Relaxed point defects in Ni7PdSi8 (P-1)

Each is one defect in a periodic cell, named by the atoms that it adds and removes. Nearby atoms may have rearranged, and its site needn't be the most stable one. Unless it was free, the lattice is the bulk crystal's, which may come from another functional.

One Ni vacancy (Ni27Pd4Si32), relaxed in r2SCAN:
63
Lattice="-4.1295 3.8364 6.7276 4.1574 -3.8354 6.72 7.0191 7.6162 -0.0012" pbc="T T T"
Si 3.72 4.824 0.843
Si 0.275 0.94 0.884
Ni 0.959 2.579 2.528
Si 3.216 2.82 2.503
Ni 2.201 4.992 2.547
Ni 5.713 8.767 2.54
Ni 4.463 6.438 2.56
Si 6.784 6.644 2.708
Si 4.766 0.414 4.153
Si 0.362 0.943 4.221
Ni 2.589 1.24 4.19
Ni 4.835 2.656 4.185
Si 0.657 4.184 4.192
Si 8.31 4.26 4.194
Si 3.804 4.759 4.16
Ni 6.101 4.971 4.18
Si 4.137 8.065 4.16
Si 2.653 -0.444 5.721
Si 6.906 6.581 5.691
Ni -1.291 1.21 5.849
Ni 8.611 2.607 5.845
Si 2.157 7.227 5.821
Pd 5.108 -1.231 5.867
Ni 6.36 1.163 5.858
Ni 0.942 2.626 5.863
Si 3.248 2.874 5.856
Si 6.393 3.429 5.881
Si -1.286 3.461 5.888
Ni 9.863 4.907 5.852
Ni 2.195 4.957 5.889
Pd 4.522 6.42 5.881
Ni 8.317 6.416 7.485
Si 4.891 0.387 7.624
Si 0.201 1 7.559
Pd 2.556 1.193 7.551
Ni 4.863 2.661 7.58
Si 8.35 4.143 7.564
Si 0.656 4.176 7.578
Si 3.823 4.761 7.607
Ni -1.551 5.021 7.581
Ni 6.12 4.98 7.59
Ni 0.695 6.452 7.592
Si 4.305 8.044 7.638
Pd 1.941 8.853 7.574
Ni -2.803 2.696 7.682
Si 6.771 6.605 9.205
Si 2.901 -0.454 9.273
Ni 0.935 2.618 9.28
Si 3.224 2.858 9.29
Si 6.404 3.433 9.258
Si -1.286 3.466 9.282
Ni 2.209 4.963 9.251
Ni 4.503 6.412 9.263
Si 2.298 7.201 9.296
Ni 5.744 8.789 9.298
Ni 1.348 -1.151 10.909
Si 0.325 0.933 10.883
Ni 2.609 1.183 10.893
Ni 4.846 2.63 10.893
Si 3.834 4.827 10.928
Ni 6.095 5.032 10.921
Si 3.333 2.802 12.603
Si 6.799 6.662 12.595

One Pd vacancy (Ni28Pd3Si32), relaxed in r2SCAN:
63
Lattice="-4.1295 3.8364 6.7276 4.1574 -3.8354 6.72 7.0191 7.6162 -0.0012" pbc="T T T"
Si 3.719 4.811 0.839
Si 0.277 0.923 0.874
Ni 0.961 2.581 2.513
Si 3.224 2.829 2.525
Ni 5.701 8.74 2.53
Ni 2.215 4.994 2.553
Ni 4.447 6.435 2.607
Si 6.739 6.631 2.56
Si 4.762 0.419 4.152
Si 0.308 0.983 4.204
Ni 2.558 1.219 4.182
Ni 4.828 2.671 4.203
Si 8.302 4.134 4.164
Si 0.647 4.182 4.18
Si 3.814 4.854 4.228
Ni 6.087 4.998 4.193
Ni 8.306 6.419 4.208
Si 4.191 7.949 4.321
Si 2.76 -0.423 5.815
Ni 6.363 1.169 5.842
Si 3.233 2.872 5.844
Si 2.386 7.139 5.828
Pd 5.122 -1.236 5.877
Ni 0.937 2.622 5.864
Ni 8.583 2.596 5.862
Si 6.378 3.447 5.875
Si -1.277 3.469 5.877
Ni 2.193 4.93 5.879
Ni 9.834 4.914 5.864
Si 6.603 6.592 5.873
Ni 5.742 8.792 5.85
Si 4.302 7.932 7.441
Si 3.796 4.845 7.545
Ni 8.301 6.415 7.541
Pd 1.933 8.826 7.548
Si 4.908 0.409 7.626
Si 0.207 0.982 7.567
Pd 2.557 1.205 7.583
Ni -2.798 2.653 7.554
Ni 4.846 2.687 7.558
Si 8.317 4.139 7.583
Si 0.661 4.168 7.586
Ni -1.553 5.007 7.603
Ni 6.089 4.994 7.559
Ni 0.693 6.438 7.593
Ni 4.479 6.413 9.163
Si 6.746 6.567 9.241
Si 2.893 -0.472 9.29
Ni 0.945 2.613 9.284
Si 3.25 2.88 9.294
Si -1.279 3.421 9.263
Si 6.396 3.441 9.25
Ni 2.221 4.966 9.275
Si 2.264 7.209 9.299
Ni 5.71 8.76 9.269
Ni 1.331 -1.207 10.924
Si 0.318 0.925 10.873
Ni 2.604 1.18 10.883
Ni 4.88 2.635 10.919
Si 3.861 4.815 10.929
Ni 6.105 5.005 10.94
Si 3.349 2.792 12.605
Si 6.749 6.668 12.563

One Si vacancy (Ni28Pd4Si31), relaxed in r2SCAN:
63
Lattice="-4.1295 3.8364 6.7276 4.1574 -3.8354 6.72 7.0191 7.6162 -0.0012" pbc="T T T"
Si 3.61 4.852 0.83
Si 0.277 0.945 0.89
Ni 0.93 2.515 2.524
Si 3.165 2.823 2.496
Ni 2.198 4.967 2.584
Ni 4.444 6.437 2.553
Si 6.722 6.66 2.571
Ni 5.709 8.77 2.553
Si 0.668 4.156 4.135
Si 3.811 4.746 4.145
Ni 1.332 -1.168 4.177
Si 4.788 0.38 4.217
Si 0.323 1.01 4.208
Ni 2.58 1.2 4.208
Ni 4.817 2.64 4.17
Si 8.297 4.161 4.19
Ni 6.098 4.985 4.183
Si 4.13 8.061 4.151
Si 2.815 -0.423 5.847
Ni 6.393 1.166 5.766
Ni 0.947 2.634 5.844
Si 2.126 7.207 5.82
Ni 8.605 2.611 5.85
Si 3.263 2.823 5.863
Si 6.369 3.417 5.892
Si -1.262 3.467 5.875
Ni 2.2 4.932 5.859
Ni 9.845 4.917 5.86
Pd 4.481 6.409 5.888
Si 6.841 6.613 5.885
Ni 5.731 8.811 5.85
Pd 5.093 -1.238 5.973
Ni 1.322 -1.188 7.602
Si 0.224 1.028 7.567
Pd 2.55 1.178 7.559
Ni -2.803 2.693 7.58
Ni 4.844 2.686 7.563
Si 0.679 4.172 7.567
Si 8.335 4.159 7.569
Si 3.814 4.728 7.602
Ni -1.541 5.014 7.588
Ni 6.121 5.007 7.582
Ni 0.676 6.44 7.601
Si 4.257 8.051 7.631
Pd 1.885 8.84 7.565
Si 6.382 3.401 9.227
Ni 4.482 6.4 9.236
Si 6.742 6.625 9.242
Si 2.964 -0.424 9.251
Ni 0.947 2.63 9.286
Si 3.245 2.815 9.258
Si -1.245 3.467 9.263
Ni 2.22 4.945 9.27
Si 2.264 7.197 9.289
Ni 5.733 8.801 9.288
Ni 1.351 -1.134 10.899
Si 0.342 0.992 10.909
Ni 2.619 1.182 10.904
Ni 4.831 2.615 10.886
Si 3.849 4.802 10.915
Ni 6.092 5.021 10.911
Si 3.308 2.834 12.62
Si 6.77 6.668 12.562
